Relaxed structures from a DFT study of an O vacancy near the interface of amorphous HfO2 on amorphous Al2O3

They can include metastable forms and reference structures, such as a clean host or a free molecule. Learned potentials proposed many of the starting structures, and made any amorphous part.

A reaction's end (Al52H2Hf40O157, charge +2), relaxed in r2SCAN:
251
Lattice="11 0 0 0 11 0 0 0 23.3476" pbc="T T T"
Al 7.724 5.717 0.066
Al 3.274 7.275 0.086
O 0.722 4.579 0.17
Hf 10.957 6.629 0.291
O 2.278 0.284 0.436
Hf 1.164 9.56 0.368
Hf 4.788 2.251 0.481
O 9.682 3.047 0.516
O 3.692 5.593 0.616
O 6.975 7.228 0.666
Hf 8.172 1.798 0.796
Hf 7.948 8.935 1.112
Hf 4.488 10.027 1.063
O 1.643 7.72 1.242
O 9.9 8.205 1.175
O 4.369 7.902 1.411
O 8.54 10.938 1.432
O 0.984 2.049 1.638
O 7.439 4.975 1.655
O 5.025 3.758 1.949
Hf 5.327 5.864 1.906
O 6.249 9.817 1.925
O 4.334 1.078 1.993
O 10.142 5.659 2.034
Hf 0.047 3.844 2.196
O 0.668 10.034 2.282
O 6.974 1.739 2.525
O 3.208 9.952 2.616
Hf 2.296 0.806 2.735
O 1.632 4.481 3.058
Hf 2.833 8.003 3.144
Hf 10.574 8.476 3.144
O 8.394 9.073 3.192
Hf 8.411 5.287 3.398
O 3.869 6.299 3.366
Hf 7.345 10.929 3.437
O 6.557 6.478 3.533
O 9.536 3.503 3.561
Hf 5.307 2.654 3.669
O 1.07 7.316 3.765
O 3.485 1.861 4.11
O 9.397 7.01 4.167
O 8.991 0.601 4.441
O 1.256 0.908 4.432
O 7.072 3.942 4.353
O 4.535 4.243 4.608
Hf 2.643 5.114 4.642
Hf 7.462 7.946 4.762
O 6.368 9.761 4.801
O 3.222 8.534 4.997
O 10.714 9.219 4.997
O 6.49 1.506 5.072
Hf 8.412 2.522 5.075
Hf 10.772 0.152 5.485
O 1.899 3.485 5.549
Hf 5.737 5.557 5.651
O 7.776 6.011 5.7
O 5.771 7.574 5.91
O 1.372 6.039 6.036
Hf 10.592 7.178 6.022
O 4.198 0.257 6.051
Hf 2.652 1.622 6.085
O 10.085 5.076 6.079
Hf 4.655 9.275 6.063
O 10.301 2.107 6.189
O 8.579 8.578 6.255
O 3.841 5.801 6.519
O 1.441 0.025 6.799
O 4.372 2.81 6.94
O 8.107 3.183 6.92
Hf 0.649 4.117 7.003
Hf 5.668 1.227 7.16
O 0.956 8.213 7.275
O 7.746 0.822 7.425
O 9.919 10.636 7.412
O 6.326 5.039 7.53
Hf 8.466 5.121 7.47
Hf 7.939 9.833 7.58
Hf 2.573 6.948 7.667
O 5.892 10.121 7.705
O 1.646 2.429 7.818
O 9.663 6.9 7.821
O 3.722 8.688 7.867
Hf 9.424 1.789 8.08
Hf 0.684 9.936 8.328
O 10.094 3.796 8.399
O 1.509 5.325 8.394
O 3.91 0.791 8.646
Hf 4.887 4.051 8.556
O 6.024 2.373 8.858
O 0.035 0.828 9.345
O 4.13 5.905 9.286
O 8.425 9.224 9.358
Hf 4.328 9.931 9.424
O 8.422 5.474 9.527
Hf 2.255 1.661 9.591
O 3.226 3.517 9.669
O 2.159 10.335 9.729
Hf 9.476 7.317 9.825
O 2.223 7.305 9.901
O 0.016 8.697 9.882
O 8.862 2.171 9.977
O 5.83 8.449 10.009
Hf 2.202 5.227 10.276
O 5.928 10.947 10.4
O 0.824 3.751 10.535
Hf 9.642 4.025 10.482
O 5.684 3.995 10.727
Hf 5.646 1.904 10.797
Hf 4.585 7.119 10.847
O 10.601 6.039 10.965
Hf 7.297 9.583 11.055
O 3.771 1.5 11.221
O 3.669 8.933 11.225
Hf 10.267 0.788 11.258
Hf 1.556 8.862 11.293
O 8.431 7.846 11.474
O 1.34 1.414 11.571
O 8.346 0.208 11.764
O 8.35 4.447 12.019
Al 6.617 4.758 11.954
O 3.23 5.958 11.987
O 6.193 6.484 11.996
O 10.205 2.643 12.088
O 0.05 10.087 12.1
Al 0.908 3.133 12.197
O 6.577 2.018 12.607
Al 2.797 1.179 12.695
Al 10.767 6.272 12.725
O 1.141 7.439 12.816
Al 7.534 7.309 12.946
O 6.876 9.058 12.999
O 0.655 4.756 13.073
Al 8.218 1.281 13.292
O 2.283 2.894 13.337
O 2.175 10.456 13.253
O 4.332 0.562 13.561
O 9.112 6.347 13.562
Al 2.717 6.628 13.579
O 9.9 0.683 13.71
O 6.648 4.527 13.745
Al 8.437 4.494 13.918
Al 0.409 10.636 13.876
Al 5.712 1.463 14.044
O 3.562 8.171 14.017
O 8.697 2.763 14.274
Al 3.627 10.006 14.257
O 4.403 5.795 14.426
O 7.083 0.42 14.507
Al 1.537 4.114 14.599
O 6.772 7.247 14.723
Al 6.871 9.646 14.67
O 0.949 1.178 14.934
Al 10.292 2.071 14.903
Al 5.418 4.505 14.941
Al 4.925 7.453 14.976
O 1.987 5.856 15.064
O 10.88 9.574 15.203
O 5.316 2.7 15.284
O 10.863 3.791 15.336
O 5.206 9.423 15.323
O 8.261 9.097 15.641
O 8.482 5.19 15.727
Al 8.259 7.207 15.832
O 3.211 10.917 15.78
O 2.356 3.257 15.948
Al 2.3 1.43 16.05
O 9.774 1.155 16.333
O 10.053 7.01 16.261
Al 9.388 10.357 16.324
Al 10.334 5.164 16.409
Al 0.121 8.404 16.497
H 5.99 4.859 16.553
O 4.272 7.145 16.651
Al 2.493 6.266 16.789
Al 5.829 2.192 16.937
Al 4.383 10.257 16.993
O 7.45 2.861 17.151
O 1.67 7.859 17.2
Al 7.748 4.69 17.28
O 0.9 5.305 17.342
O 5.518 0.562 17.366
O 7.317 6.955 17.434
Al 8.647 1.625 17.544
O 10.398 9.64 17.62
O 8.091 10.96 17.597
Al 2.001 3.691 17.66
O 2.691 1.803 17.799
Al 5.561 7.473 17.817
O 9.559 4.521 17.953
O 3.253 5.003 17.96
O 5.47 9.193 18.007
H 4.045 2.569 18.134
O 4.934 3.062 18.179
O 2.931 10.155 18.172
Al 6.802 10.265 18.576
Al 2.099 8.721 18.696
Al 4.817 4.753 18.778
O 0.881 3.538 19.012
O 7.439 4.979 19.03
O 9.154 2.063 19.141
Al 10.986 5.144 19.139
O 5.266 6.426 19.18
Al 7.945 6.936 19.247
Al 10.682 10.387 19.207
Al 2.707 0.594 19.264
O 7.615 8.823 19.398
O 0.857 0.665 19.462
O 9.681 6.824 19.491
Al 8.724 3.805 19.614
O 0.662 9.019 19.701
O 3.047 7.967 19.94
O 6.691 0.371 20.047
O 1.036 6.336 19.977
Al 0.918 2.288 20.218
O 2.683 2.083 20.309
O 9.437 10.749 20.378
Al 8.223 1.234 20.5
O 5.062 4.36 20.515
Al 10.913 7.622 20.474
O 3.742 10.707 20.543
O 10.094 4.308 20.618
O 7.713 2.966 20.794
Al 2.582 6.421 20.841
O 7.184 6.972 20.932
Al 5.643 6.088 21.073
Al 7.191 8.72 21.118
Al 3.648 3.196 21.176
O 2.691 4.676 21.182
Al 3.928 8.947 21.158
Al 5.299 0.284 21.267
O 5.62 9.371 21.445
O 5.069 2.144 21.495
Al 6.334 3.452 21.659
O 4.259 7.002 21.752
O 0.425 2.444 21.924
Al 9.426 10.546 22.128
O 10.932 8.174 22.176
O 8.42 0.984 22.276
Al 10.331 3.939 22.397
O 6.409 5.085 22.401
O 8.257 9.262 22.426
O 1.865 6.533 22.502
O 9.384 5.58 22.785
O 3.109 9.043 22.816
O 10.916 10.96 22.924
O 3.16 3.076 22.991
Al 2.447 4.755 22.999
O 5.246 0.318 23.072
Al 0.943 1.425 23.314
O 6.659 2.753 23.31

A reaction's end (Al52H2Hf40O157, charge +2), relaxed in r2SCAN:
251
Lattice="11 0 0 0 11 0 0 0 23.3476" pbc="T T T"
Al 7.694 5.734 0.007
Al 3.272 7.282 0.092
O 0.739 4.585 0.179
Hf 10.952 6.629 0.292
Hf 1.177 9.557 0.369
O 2.302 0.277 0.455
Hf 4.816 2.27 0.47
O 9.706 3.042 0.53
O 3.688 5.605 0.632
O 6.944 7.241 0.634
Hf 8.197 1.788 0.797
Hf 7.941 8.931 1.142
Hf 4.487 10.043 1.065
O 1.649 7.722 1.244
O 9.89 8.192 1.189
O 4.365 7.92 1.414
O 8.543 10.93 1.452
O 1.007 2.054 1.642
O 7.445 5.006 1.621
O 5.049 3.774 1.934
Hf 5.335 5.883 1.898
O 6.243 9.827 1.939
O 4.351 1.104 1.989
O 10.156 5.656 2.034
Hf 0.064 3.845 2.199
O 0.684 10.027 2.285
O 6.99 1.75 2.522
O 3.235 9.968 2.645
Hf 2.315 0.817 2.742
O 1.653 4.49 3.049
Hf 10.581 8.482 3.148
Hf 2.837 8.017 3.15
O 8.393 9.08 3.209
Hf 8.418 5.298 3.365
O 3.883 6.321 3.375
Hf 7.345 10.941 3.444
O 6.574 6.495 3.518
O 9.545 3.514 3.556
Hf 5.312 2.666 3.654
O 1.073 7.321 3.761
O 3.489 1.877 4.107
O 9.399 7.013 4.163
O 7.078 3.958 4.334
O 8.994 0.613 4.441
O 1.258 0.916 4.429
O 4.541 4.255 4.593
Hf 2.65 5.124 4.636
Hf 7.467 7.95 4.769
O 6.384 9.772 4.825
O 3.211 8.523 5.016
O 10.713 9.228 4.999
O 6.49 1.519 5.06
Hf 8.416 2.539 5.062
Hf 10.774 0.162 5.483
O 1.891 3.496 5.536
Hf 5.743 5.563 5.642
O 7.774 6.023 5.707
O 5.758 7.575 5.896
O 4.187 0.261 6.039
O 1.381 6.053 6.029
Hf 10.587 7.186 6.027
Hf 2.649 1.637 6.081
O 10.085 5.093 6.078
Hf 4.651 9.284 6.063
O 10.303 2.121 6.182
O 8.588 8.574 6.265
O 3.85 5.765 6.549
O 1.435 0.04 6.8
O 4.355 2.812 6.905
O 8.107 3.196 6.907
Hf 0.647 4.132 6.99
Hf 5.663 1.236 7.14
O 0.947 8.224 7.275
O 7.739 0.833 7.415
O 9.911 10.647 7.411
O 6.329 5.049 7.525
Hf 8.461 5.131 7.473
Hf 7.931 9.843 7.57
Hf 2.573 6.962 7.661
O 5.883 10.138 7.698
O 1.643 2.45 7.812
O 9.663 6.898 7.833
O 3.714 8.706 7.864
Hf 9.417 1.8 8.067
Hf 0.678 9.947 8.325
O 10.091 3.811 8.388
O 1.488 5.347 8.387
Hf 4.851 4.078 8.504
O 3.895 0.815 8.641
O 6 2.397 8.817
O 0.031 0.848 9.337
O 4.105 5.928 9.269
O 8.399 9.218 9.348
Hf 4.311 9.957 9.422
O 8.401 5.479 9.542
Hf 2.24 1.682 9.59
O 3.223 3.537 9.665
O 2.145 10.353 9.731
Hf 9.469 7.333 9.83
O 2.21 7.338 9.88
O 10.997 8.719 9.881
O 8.859 2.184 9.965
O 5.801 8.48 9.991
Hf 2.186 5.251 10.262
O 5.918 10.974 10.385
O 0.828 3.758 10.535
Hf 9.669 4.027 10.466
O 5.697 4.029 10.662
Hf 5.618 1.934 10.759
Hf 4.553 7.149 10.829
O 10.604 6.051 10.959
Hf 7.275 9.594 11.045
Hf 10.252 0.799 11.245
O 3.754 1.519 11.219
O 3.65 8.956 11.231
Hf 1.536 8.884 11.298
O 8.445 7.871 11.496
O 1.327 1.429 11.572
O 8.332 0.212 11.736
Al 6.708 4.842 11.78
O 6.203 6.536 11.928
O 8.404 4.469 11.997
O 3.176 6.008 11.961
O 10.202 2.643 12.082
O 0.021 10.101 12.092
Al 0.902 3.146 12.204
O 6.547 1.998 12.569
Al 2.774 1.192 12.692
Al 10.723 6.274 12.729
O 1.089 7.457 12.821
Al 7.511 7.34 12.953
O 6.849 9.079 12.992
O 0.614 4.762 13.084
O 2.139 10.467 13.236
Al 8.182 1.276 13.27
O 2.298 2.938 13.325
O 4.291 0.57 13.563
O 6.607 4.575 13.569
O 9.062 6.334 13.592
Al 2.659 6.669 13.577
O 9.844 0.67 13.713
Al 8.383 4.5 13.913
Al 0.373 10.643 13.869
Al 5.687 1.451 14.013
O 3.483 8.221 14.061
O 8.647 2.769 14.245
O 4.291 5.892 14.291
Al 3.572 10.034 14.274
O 7.053 0.426 14.495
Al 5.201 4.478 14.512
Al 1.48 4.133 14.617
O 6.72 7.277 14.719
Al 6.847 9.654 14.671
O 0.911 1.216 14.867
Al 10.233 2.067 14.9
Al 4.861 7.515 14.996
O 5.282 2.807 15.125
O 1.942 5.871 15.077
O 10.871 9.562 15.206
O 10.801 3.792 15.344
O 5.18 9.472 15.332
H 6.24 5.566 15.556
O 8.243 9.084 15.627
O 8.348 5.172 15.807
O 3.143 10.934 15.773
O 2.346 3.282 15.932
Al 8.209 7.193 15.879
Al 2.234 1.443 16.027
H 5.787 5.24 16.075
O 9.783 1.1 16.329
O 10.007 6.989 16.273
Al 9.389 10.32 16.306
Al 10.26 5.135 16.451
Al 0.102 8.376 16.504
O 4.314 7.124 16.686
Al 5.813 2.476 16.842
Al 2.404 6.221 16.82
O 7.56 2.756 17.045
Al 4.391 10.441 17.001
O 1.664 7.853 17.206
O 5.263 0.94 17.326
Al 7.66 4.552 17.408
O 0.846 5.308 17.356
O 5.714 4.136 17.502
O 7.272 7.007 17.476
Al 8.666 1.55 17.56
O 10.387 9.624 17.63
O 8.058 10.908 17.597
Al 2.024 3.586 17.694
O 2.487 1.771 17.765
Al 5.575 7.602 17.85
O 9.562 4.447 17.983
O 3.194 4.969 18.006
O 5.531 9.357 17.979
O 2.961 10.171 18.173
Al 4.798 4.933 18.724
Al 2.127 8.736 18.683
Al 6.936 10.177 18.706
O 0.889 3.548 19.043
Al 0.018 5.153 19.139
Al 2.708 0.626 19.233
O 9.183 2.017 19.153
O 7.584 5.042 19.16
O 5.285 6.554 19.237
Al 10.706 10.38 19.216
Al 7.972 6.871 19.307
O 0.866 0.649 19.541
O 9.721 6.826 19.498
O 7.632 8.747 19.491
Al 8.811 3.787 19.649
O 0.693 9.018 19.694
O 3.066 7.984 19.938
O 1.068 6.343 19.981
O 6.723 0.361 20.066
Al 0.942 2.294 20.237
O 2.717 2.114 20.267
O 5.088 4.327 20.383
O 9.437 10.697 20.378
Al 8.261 1.218 20.521
Al 10.945 7.628 20.475
O 3.751 10.725 20.544
O 10.153 4.304 20.656
O 7.762 2.949 20.8
Al 2.6 6.441 20.852
O 7.218 6.925 21.038
Al 3.681 3.217 21.138
Al 5.638 6.085 21.069
O 2.748 4.704 21.193
Al 7.19 8.662 21.211
Al 3.927 8.971 21.159
Al 5.307 0.288 21.263
O 5.627 9.368 21.447
O 5.093 2.153 21.475
Al 6.363 3.434 21.625
O 4.261 7.004 21.765
O 0.467 2.445 21.948
Al 9.458 10.511 22.133
O 10.933 8.197 22.179
O 8.468 0.963 22.287
Al 10.36 3.934 22.419
O 6.342 5.045 22.395
O 1.862 6.541 22.504
O 8.266 9.259 22.468
O 9.38 5.579 22.792
O 3.111 9.05 22.815
O 10.937 10.961 22.932
O 3.189 3.081 22.971
Al 2.466 4.757 22.999
O 5.252 0.326 23.066
Al 0.971 1.419 23.325
O 6.696 2.735 23.288

A reaction's end (Al52H2Hf40O157, charge +2), relaxed in r2SCAN:
251
Lattice="11 0 0 0 11 0 0 0 23.3476" pbc="T T T"
Al 7.771 5.693 0.06
Al 3.281 7.263 0.095
O 0.758 4.555 0.159
Hf 10.982 6.604 0.261
Hf 1.161 9.54 0.376
O 2.283 0.258 0.45
Hf 4.831 2.256 0.487
O 9.739 3.013 0.491
O 3.708 5.581 0.626
O 7.043 7.215 0.665
Hf 8.211 1.796 0.803
Hf 7.99 8.928 1.11
Hf 4.507 10.019 1.06
O 1.665 7.697 1.236
O 9.953 8.211 1.167
O 4.397 7.893 1.405
O 8.572 10.938 1.439
O 1.01 2.035 1.639
O 7.479 4.955 1.652
Hf 5.357 5.852 1.894
O 6.279 9.809 1.911
O 4.349 1.088 1.998
O 5.059 3.76 1.958
O 10.154 5.648 2.008
Hf 0.07 3.832 2.181
O 0.709 10.009 2.3
O 6.996 1.735 2.532
O 3.255 9.949 2.63
Hf 2.318 0.796 2.741
O 1.647 4.467 3.058
Hf 2.866 7.997 3.139
Hf 10.613 8.44 3.146
O 8.425 9.063 3.189
Hf 8.434 5.276 3.392
O 3.901 6.295 3.367
Hf 7.374 10.922 3.424
O 6.586 6.473 3.523
O 9.557 3.493 3.554
Hf 5.316 2.651 3.681
O 1.113 7.28 3.757
O 3.494 1.863 4.12
O 9.423 6.994 4.169
O 1.268 0.912 4.439
O 7.093 3.948 4.359
O 9.001 0.6 4.455
O 4.542 4.241 4.616
Hf 2.645 5.127 4.639
Hf 7.481 7.942 4.756
O 6.4 9.768 4.804
O 3.234 8.533 4.995
O 10.751 9.212 4.989
O 6.5 1.524 5.094
Hf 8.427 2.526 5.085
Hf 10.787 0.148 5.487
O 1.909 3.501 5.566
Hf 5.744 5.565 5.647
O 7.781 6.024 5.717
O 5.782 7.585 5.898
O 1.372 6.047 6.049
Hf 10.582 7.186 6.044
O 4.203 0.268 6.053
Hf 2.655 1.633 6.099
O 10.085 5.081 6.099
Hf 4.665 9.287 6.057
O 10.307 2.112 6.205
O 8.614 8.579 6.24
O 3.845 5.823 6.509
O 1.444 0.035 6.816
O 4.372 2.822 6.948
O 8.118 3.194 6.932
Hf 0.655 4.135 7.018
Hf 5.674 1.24 7.164
O 0.95 8.218 7.293
O 7.754 0.842 7.446
O 9.924 10.646 7.407
O 6.322 5.04 7.529
Hf 8.46 5.127 7.486
Hf 7.943 9.851 7.544
Hf 2.581 6.956 7.662
O 5.896 10.138 7.693
O 1.639 2.446 7.839
O 9.649 6.904 7.837
O 3.714 8.707 7.854
Hf 9.433 1.811 8.099
Hf 0.67 9.945 8.34
O 10.104 3.819 8.429
O 1.499 5.357 8.416
O 3.883 0.813 8.64
Hf 4.891 4.052 8.56
O 6.014 2.373 8.873
O 4.132 5.904 9.281
O 8.424 9.262 9.324
O 0.018 0.842 9.364
Hf 4.299 9.956 9.413
Hf 2.24 1.663 9.606
O 8.411 5.475 9.553
O 3.228 3.518 9.689
O 2.142 10.363 9.736
Hf 9.468 7.349 9.826
O 2.281 7.327 9.938
O 0.026 8.693 9.893
O 8.871 2.217 10.008
O 5.789 8.469 9.982
Hf 2.226 5.23 10.285
O 5.896 10.979 10.367
Hf 9.643 4.075 10.515
O 0.801 3.821 10.588
O 5.715 3.996 10.732
Hf 5.619 1.92 10.824
Hf 4.52 7.167 10.834
O 10.544 6.101 11.027
Hf 7.261 9.62 11
O 3.745 1.504 11.245
O 3.662 8.995 11.24
Hf 10.243 0.842 11.282
Hf 1.557 8.901 11.329
O 8.324 7.86 11.39
O 1.307 1.469 11.6
O 8.324 0.217 11.748
Al 6.601 4.802 11.957
O 3.219 5.946 12.005
O 6.125 6.498 11.982
O 10.171 2.699 12.134
O 8.369 4.582 12.129
O 0.021 10.107 12.08
Al 0.873 3.202 12.256
O 6.548 1.989 12.632
Al 2.763 1.203 12.72
Al 10.765 6.351 12.776
O 1.163 7.475 12.843
Al 7.435 7.384 12.861
O 6.795 9.108 12.941
O 0.597 4.808 13.15
O 2.156 10.437 13.211
Al 8.169 1.201 13.314
O 2.262 2.934 13.37
O 4.277 0.586 13.616
Al 2.725 6.606 13.616
O 9.106 6.723 13.617
O 9.878 0.668 13.691
O 6.573 4.479 13.732
Al 8.326 4.332 13.946
Al 0.392 10.619 13.855
O 3.561 8.164 14.017
Al 5.678 1.464 14.093
O 8.635 2.671 14.329
Al 3.6 9.984 14.252
O 7.037 0.39 14.517
O 4.389 5.819 14.453
Al 1.56 4.079 14.696
O 6.768 7.269 14.66
Al 6.834 9.621 14.65
O 0.926 1.164 14.89
Al 10.278 2.034 14.918
Al 5.355 4.494 14.944
Al 4.913 7.478 15.02
O 1.987 5.824 15.105
O 10.902 9.568 15.198
O 5.258 2.716 15.3
Al 8.529 7.247 15.31
O 5.199 9.407 15.35
O 10.879 3.732 15.359
O 8.325 9.095 15.471
O 8.512 5.153 15.649
O 3.116 10.815 15.771
O 2.453 3.199 16.012
Al 2.236 1.352 16.051
O 10.081 7.011 16.168
O 9.719 1.11 16.324
Al 9.378 10.316 16.295
Al 10.369 5.15 16.396
H 6.121 4.926 16.468
Al 0.135 8.406 16.503
O 4.24 7.168 16.683
Al 2.381 6.24 16.853
H 6.834 6.384 16.918
Al 5.587 2.252 17.029
Al 4.284 10.296 17.037
O 7.314 2.752 17.136
Al 7.859 4.442 17.185
O 1.671 7.891 17.198
O 5.428 0.595 17.385
O 0.785 5.49 17.373
O 7.105 7.177 17.418
Al 8.527 1.522 17.503
O 8.016 10.852 17.534
O 10.386 9.64 17.616
O 2.643 1.542 17.759
Al 2.656 3.362 17.814
O 9.594 4.339 17.86
Al 5.353 7.601 17.948
O 4.648 3.259 18.066
O 3.187 5.159 18.076
O 5.345 9.29 18.118
O 2.878 10.091 18.223
Al 6.756 10.262 18.604
Al 2.051 8.676 18.732
Al 4.79 4.83 18.807
O 1.168 3.491 18.886
O 7.506 5.019 18.862
Al 0.232 5.008 19.026
O 9.068 2.023 19.074
Al 7.874 6.916 19.243
Al 10.684 10.384 19.213
Al 2.706 0.535 19.288
O 5.288 6.471 19.257
O 7.521 8.795 19.407
O 0.855 0.652 19.544
Al 8.81 3.811 19.544
O 9.59 6.859 19.48
O 0.617 8.985 19.718
O 6.688 0.392 20.049
O 1.015 6.308 19.989
O 3.046 7.947 19.958
Al 0.983 2.322 20.184
O 2.758 2.072 20.27
Al 10.848 7.566 20.447
O 9.409 10.747 20.355
Al 8.221 1.259 20.493
O 10.271 4.184 20.501
O 5.137 4.368 20.516
O 3.751 10.685 20.577
O 7.807 3.054 20.805
Al 2.57 6.406 20.835
O 7.197 6.934 20.974
Al 5.643 6.086 21.141
Al 7.192 8.689 21.143
Al 3.713 3.182 21.154
O 2.746 4.665 21.169
Al 3.933 8.934 21.18
Al 5.309 0.279 21.277
O 5.137 2.146 21.488
O 5.63 9.362 21.484
Al 6.391 3.462 21.667
O 4.265 7.01 21.783
O 0.504 2.426 21.915
Al 9.428 10.555 22.103
O 10.916 8.107 22.159
O 8.429 0.996 22.267
Al 10.393 3.897 22.355
O 8.274 9.264 22.424
O 6.394 5.077 22.466
O 1.884 6.505 22.502
O 9.417 5.51 22.722
O 3.106 9.033 22.831
O 10.919 10.94 22.916
O 3.217 3.067 22.972
Al 2.485 4.734 22.991
O 5.254 0.327 23.08
Al 0.959 1.401 23.314
O 6.705 2.749 23.314
